Relaxed structures: P63/mmc Mg(0001) on P-6m2 WN(0001)

13 cells of Mg(0001) on 16 of WN(0001), with [2-750] along [11-20]; the film is strained by +0.5% and +0.5% in the plane and −0.1% along its normal. The learned potential PET-MAD placed the film on the substrate, for up to three pairs of terminations. DFT then relaxed up to 6 Å on each side of the interface, with the rest of the substrate held and the rest of the film rigid, and the same atoms of each slab alone.

The interface (Mg65N64W64), relaxed in r2SCAN+rVV10:
193
Lattice="11.3795 0 0 -5.6898 9.855 0 0 0 34.56" pbc="T T F"
W 0.006 0.006 6.502
W 2.851 0.006 6.502
W 5.696 0.006 6.502
W 8.541 0.006 6.502
W -1.416 2.47 6.502
W 1.429 2.47 6.502
W 4.274 2.47 6.502
W 7.119 2.47 6.502
W -2.838 4.934 6.502
W 0.007 4.934 6.502
W 2.851 4.934 6.502
W 5.696 4.934 6.502
W -4.261 7.398 6.502
W -1.416 7.398 6.502
W 1.429 7.398 6.502
W 4.274 7.398 6.502
N 0.008 1.647 7.928
N 2.853 1.647 7.928
N 5.698 1.647 7.928
N 8.543 1.647 7.928
N -1.415 4.111 7.928
N 1.43 4.111 7.928
N 4.275 4.111 7.928
N 7.12 4.111 7.928
N -2.837 6.575 7.928
N 0.008 6.575 7.928
N 2.853 6.575 7.928
N 5.698 6.575 7.928
N -4.26 9.038 7.928
N -1.415 9.038 7.928
N 1.43 9.038 7.928
N 4.275 9.038 7.928
W 0.009 0.005 9.304
W 2.854 0.005 9.304
W 5.698 0.005 9.304
W 8.543 0.005 9.304
W -1.414 2.469 9.304
W 1.431 2.469 9.304
W 4.276 2.469 9.304
W 7.121 2.469 9.304
W -2.836 4.932 9.304
W 0.009 4.932 9.304
W 2.854 4.932 9.304
W 5.698 4.932 9.304
W -4.258 7.396 9.304
W -1.414 7.396 9.304
W 1.431 7.396 9.304
W 4.276 7.396 9.304
N 0.003 1.644 10.753
N 2.848 1.644 10.753
N 5.693 1.644 10.753
N 8.538 1.644 10.753
N -1.419 4.108 10.753
N 1.426 4.108 10.753
N 4.271 4.108 10.753
N 7.116 4.108 10.753
N -2.841 6.572 10.753
N 0.003 6.572 10.753
N 2.848 6.572 10.753
N 5.693 6.572 10.753
N -4.264 9.035 10.753
N -1.419 9.035 10.753
N 1.426 9.035 10.753
N 4.271 9.035 10.753
W 0.01 0.002 12.196
W 1.423 2.445 12.179
W -1.413 2.452 12.18
W 4.272 2.466 12.167
W 7.122 2.461 12.17
W -2.842 4.937 12.179
W 0.01 4.924 12.163
W 2.863 4.941 12.181
W 5.701 4.93 12.182
W -4.261 7.392 12.195
W -1.425 7.388 12.18
W 1.441 7.392 12.178
W 4.274 7.383 12.196
W -2.84 9.845 12.182
W 2.863 9.849 12.182
W 0.008 9.853 12.17
N 2.843 1.636 13.619
N 5.693 1.643 13.606
N 8.543 1.639 13.621
N -1.427 4.101 13.607
N 1.437 4.098 13.605
N 4.271 4.111 13.622
N 7.115 4.113 13.619
N 0.005 6.579 13.606
N -1.423 9.031 13.621
N 1.433 9.03 13.617
N -0.003 1.635 13.652
N -2.849 6.578 13.653
N 2.854 6.572 13.651
N 5.692 6.579 13.661
N -4.275 9.031 13.663
N 4.279 9.027 13.659
W 5.698 0.001 15.024
W 1.427 2.47 15.05
W 4.278 2.457 15.025
W 7.115 2.46 15.025
W -2.828 4.922 15.05
W 0.007 4.925 14.994
W 1.421 7.383 15.05
W 2.858 0 15.053
W 8.535 0.001 15.053
W -1.422 2.474 15.055
W 2.844 4.912 15.055
W 5.696 4.918 15.053
W -4.258 7.39 15.086
W -1.402 7.388 15.054
W 4.274 7.386 15.087
W -5.687 9.853 15.087
N 5.694 1.641 16.336
N 2.857 1.652 16.298
N 8.516 1.66 16.304
N -1.398 4.13 16.303
N 1.395 4.11 16.303
N 4.266 4.076 16.304
N 7.122 4.094 16.299
N 0.015 6.54 16.303
N -1.392 9.042 16.303
N 1.411 9.034 16.298
N -0.008 1.65 16.378
N 5.698 6.549 16.391
N -2.828 6.575 16.376
N 2.846 6.555 16.377
N -4.249 9.048 16.392
N 4.248 9.039 16.392
Mg -0.055 3.31 17.734
Mg 1.44 5.681 17.733
Mg -1.365 5.793 17.739
Mg 9.758 0.878 17.769
Mg 1.526 0.961 17.755
Mg 4.097 2.502 17.799
Mg 7.229 2.59 17.798
Mg 4.331 5.538 17.772
Mg 7.196 5.592 17.759
Mg 2.677 8.226 17.754
Mg 5.695 8.208 17.802
Mg -2.692 8.36 17.773
Mg 0.051 9.686 17.798
Mg 4.273 0.419 20.314
Mg 7.464 1.026 20.316
Mg 2.205 2.756 20.265
Mg 5.351 3.479 20.315
Mg 8.406 4.109 20.268
Mg 0.781 7.919 20.269
Mg -0.794 1.894 20.402
Mg 0.003 4.931 20.362
Mg 3.033 5.754 20.401
Mg 6.11 6.459 20.383
Mg -2.223 7.135 20.403
Mg 3.979 8.736 20.384
Mg -4.372 9.434 20.382
Mg 9.188 0.617 22.903
Mg 0.872 1.375 22.903
Mg 3.936 2.133 22.903
Mg 7 2.891 22.903
Mg -1.316 3.649 22.903
Mg 1.747 4.407 22.903
Mg 4.811 5.165 22.903
Mg 7.875 5.923 22.903
Mg -0.441 6.681 22.903
Mg 2.623 7.439 22.903
Mg 5.686 8.197 22.903
Mg -2.629 8.956 22.903
Mg 0.434 9.714 22.903
Mg 4.373 0.362 25.496
Mg 7.437 1.12 25.496
Mg -0.878 1.878 25.496
Mg 2.185 2.636 25.496
Mg 5.249 3.394 25.496
Mg 8.313 4.153 25.496
Mg -0.003 4.911 25.496
Mg 3.06 5.669 25.496
Mg 6.124 6.427 25.496
Mg -2.192 7.185 25.496
Mg 0.872 7.943 25.496
Mg 3.936 8.701 25.496
Mg -4.38 9.459 25.496
Mg 9.188 0.616 28.107
Mg 0.872 1.374 28.107
Mg 3.936 2.132 28.107
Mg 6.999 2.89 28.107
Mg -1.317 3.648 28.107
Mg 1.747 4.406 28.107
Mg 4.811 5.164 28.107
Mg 7.875 5.923 28.107
Mg -0.441 6.681 28.107
Mg 2.623 7.439 28.107
Mg 5.686 8.197 28.107
Mg -2.63 8.955 28.107
Mg 0.434 9.713 28.107

The strained slab of P63/mmc Mg(0001) alone (Mg65), relaxed in r2SCAN+rVV10:
65
Lattice="11.3795 0 0 -5.6898 9.855 0 0 0 24" pbc="T T F"
Mg 9.187 0.623 6.796
Mg 0.871 1.381 6.796
Mg 3.935 2.139 6.796
Mg 6.999 2.897 6.796
Mg -1.317 3.655 6.796
Mg 1.747 4.414 6.796
Mg 4.81 5.172 6.796
Mg 7.874 5.93 6.796
Mg -0.442 6.688 6.796
Mg 2.622 7.446 6.796
Mg 5.686 8.204 6.796
Mg -2.63 8.962 6.796
Mg 0.434 9.72 6.796
Mg 4.373 0.371 9.407
Mg 7.437 1.129 9.407
Mg -0.879 1.887 9.407
Mg 2.185 2.645 9.407
Mg 5.248 3.404 9.407
Mg 8.312 4.162 9.407
Mg -0.004 4.92 9.407
Mg 3.06 5.678 9.407
Mg 6.124 6.436 9.407
Mg -2.192 7.194 9.407
Mg 0.872 7.952 9.407
Mg 3.935 8.71 9.407
Mg -4.38 9.468 9.407
Mg 9.188 0.623 12.001
Mg 0.872 1.381 12.001
Mg 3.936 2.139 12.001
Mg 7 2.897 12.001
Mg -1.316 3.655 12.001
Mg 1.747 4.414 12.001
Mg 4.811 5.172 12.001
Mg 7.875 5.93 12.001
Mg -0.441 6.688 12.001
Mg 2.623 7.446 12.001
Mg 5.686 8.204 12.001
Mg -2.629 8.962 12.001
Mg 0.434 9.72 12.001
Mg 4.373 0.369 14.593
Mg 7.437 1.127 14.593
Mg -0.879 1.885 14.593
Mg 2.185 2.643 14.593
Mg 5.249 3.401 14.593
Mg 8.313 4.159 14.593
Mg -0.003 4.917 14.593
Mg 3.061 5.675 14.593
Mg 6.124 6.433 14.593
Mg -2.192 7.191 14.593
Mg 0.872 7.949 14.593
Mg 3.936 8.707 14.593
Mg -4.38 9.466 14.593
Mg 9.188 0.623 17.204
Mg 0.872 1.381 17.204
Mg 3.936 2.139 17.204
Mg 6.999 2.897 17.204
Mg -1.317 3.655 17.204
Mg 1.747 4.413 17.204
Mg 4.811 5.171 17.204
Mg 7.875 5.929 17.204
Mg -0.441 6.687 17.204
Mg 2.623 7.445 17.204
Mg 5.686 8.203 17.204
Mg -2.63 8.961 17.204
Mg 0.434 9.719 17.204

The interface (Mg65N64W64), relaxed in r2SCAN+rVV10:
193
Lattice="11.3795 0 0 -5.6898 9.855 0 0 0 35.84" pbc="T T F"
N 0.006 1.647 6.656
N 2.851 1.647 6.656
N 5.696 1.647 6.656
N 8.541 1.647 6.656
N -1.416 4.111 6.656
N 1.429 4.111 6.656
N 4.274 4.111 6.656
N 7.119 4.111 6.656
N -2.838 6.575 6.656
N 0.006 6.575 6.656
N 2.851 6.575 6.656
N 5.696 6.575 6.656
N -4.261 9.039 6.656
N -1.416 9.039 6.656
N 1.429 9.039 6.656
N 4.274 9.039 6.656
W 0.005 0.004 7.785
W 2.85 0.004 7.785
W 5.695 0.004 7.785
W 8.54 0.004 7.785
W -1.417 2.468 7.785
W 1.428 2.468 7.785
W 4.273 2.468 7.785
W 7.118 2.468 7.785
W -2.839 4.932 7.785
W 0.005 4.932 7.785
W 2.85 4.932 7.785
W 5.695 4.932 7.785
W -4.262 7.395 7.785
W -1.417 7.395 7.785
W 1.428 7.395 7.785
W 4.273 7.395 7.785
N 0.002 1.645 9.323
N 2.847 1.645 9.323
N 5.692 1.645 9.323
N 8.537 1.645 9.323
N -1.42 4.109 9.323
N 1.425 4.109 9.323
N 4.27 4.109 9.323
N 7.115 4.109 9.323
N -2.842 6.572 9.323
N 0.003 6.572 9.323
N 2.847 6.572 9.323
N 5.692 6.572 9.323
N -4.265 9.036 9.323
N -1.42 9.036 9.323
N 1.425 9.036 9.323
N 4.27 9.036 9.323
W 0.001 0.002 10.694
W 2.846 0.002 10.694
W 5.691 0.002 10.694
W 8.536 0.002 10.694
W -1.421 2.466 10.694
W 1.424 2.466 10.694
W 4.269 2.466 10.694
W 7.113 2.466 10.694
W -2.843 4.93 10.694
W 0.001 4.93 10.694
W 2.846 4.93 10.694
W 5.691 4.93 10.694
W -4.266 7.393 10.694
W -1.421 7.393 10.694
W 1.424 7.393 10.694
W 4.269 7.393 10.694
N -0.007 1.645 12.131
N 2.837 1.648 12.139
N 5.686 1.649 12.134
N 8.53 1.649 12.133
N -1.43 4.109 12.136
N 1.418 4.111 12.134
N 4.259 4.108 12.139
N 7.113 4.11 12.132
N -2.846 6.574 12.131
N 0.002 6.579 12.138
N 2.844 6.573 12.132
N 5.691 6.572 12.13
N -4.27 9.034 12.133
N -1.418 9.043 12.138
N 1.422 9.038 12.134
N 4.271 9.035 12.133
W 2.845 0.004 13.568
W 5.695 0.02 13.572
W 8.553 0.014 13.564
W 1.402 2.458 13.568
W 4.255 2.462 13.573
W 7.119 2.471 13.576
W 9.943 2.467 13.576
W -0.023 4.935 13.566
W 2.834 4.917 13.567
W 5.698 4.912 13.566
W 8.531 4.926 13.577
W -4.256 7.381 13.572
W -1.417 7.408 13.569
W 1.428 7.408 13.567
W 4.292 7.384 13.565
W 5.693 9.844 13.573
N 1.347 4.096 14.946
N 2.876 6.555 14.947
N -0.029 1.619 14.979
N 2.807 1.637 14.964
N 8.549 1.647 14.991
N 5.688 1.667 14.981
N -1.443 4.121 14.99
N 4.241 4.088 14.968
N 7.104 4.089 14.989
N 5.73 6.518 14.959
N -2.807 6.576 14.975
N 0.015 6.614 14.95
N -4.249 9.019 14.966
N 4.295 8.999 14.965
N -1.418 9.068 14.961
N 1.463 9.092 14.954
W 2.749 4.907 16.338
W 1.519 7.459 16.333
W 2.835 0.014 16.436
W 5.73 0.034 16.396
W 8.613 0.006 16.433
W -1.408 2.51 16.442
W 1.349 2.471 16.405
W 4.223 2.459 16.407
W 5.629 4.855 16.435
W 8.49 4.943 16.439
W -0.046 5.026 16.41
W 4.312 7.29 16.386
W -4.23 7.354 16.41
W -1.362 7.444 16.42
W 5.684 9.801 16.419
W 7.122 2.438 16.455
Mg 7.27 0.481 18.839
Mg 2.653 1.854 18.809
Mg 0.365 3.817 18.843
Mg 6.494 5.931 18.842
Mg -2.018 6.231 18.843
Mg 0.813 6.816 18.847
Mg 3.732 8.29 18.85
Mg -4.289 8.872 18.807
Mg -1.263 9.249 18.804
Mg 10.573 1.128 18.853
Mg 5.56 2.893 18.851
Mg 8.535 3.356 18.855
Mg 3.661 5.216 18.863
Mg 1.054 0.683 21.427
Mg 4.173 1.362 21.427
Mg 2.006 3.669 21.417
Mg 2.767 6.713 21.441
Mg 5.792 7.518 21.409
Mg -2.513 8.175 21.431
Mg 0.576 8.913 21.413
Mg 7.175 2.161 21.474
Mg -1.137 2.9 21.467
Mg 5.033 4.454 21.484
Mg 8.036 5.162 21.47
Mg -0.296 5.861 21.476
Mg 3.617 9.787 21.478
Mg 7.604 0.387 24.014
Mg 10.668 1.145 24.014
Mg 2.352 1.904 24.014
Mg 5.416 2.662 24.014
Mg 8.48 3.42 24.014
Mg 0.164 4.178 24.014
Mg 3.228 4.936 24.014
Mg 6.291 5.694 24.014
Mg -2.024 6.452 24.014
Mg 1.039 7.21 24.014
Mg 4.103 7.968 24.014
Mg -4.213 8.726 24.014
Mg -1.149 9.484 24.014
Mg 1.041 0.639 26.606
Mg 4.105 1.397 26.606
Mg 7.168 2.155 26.606
Mg -1.147 2.914 26.606
Mg 1.916 3.672 26.606
Mg 4.98 4.43 26.606
Mg 8.044 5.188 26.606
Mg -0.272 5.946 26.606
Mg 2.792 6.704 26.606
Mg 5.855 7.462 26.606
Mg -2.461 8.22 26.606
Mg 0.603 8.978 26.606
Mg 3.667 9.736 26.606
Mg 7.605 0.387 29.217
Mg 10.669 1.145 29.217
Mg 2.353 1.903 29.217
Mg 5.416 2.661 29.217
Mg 8.48 3.419 29.217
Mg 0.164 4.177 29.217
Mg 3.228 4.935 29.217
Mg 6.292 5.693 29.217
Mg -2.024 6.451 29.217
Mg 1.04 7.21 29.217
Mg 4.104 7.968 29.217
Mg -4.212 8.726 29.217
Mg -1.149 9.484 29.217
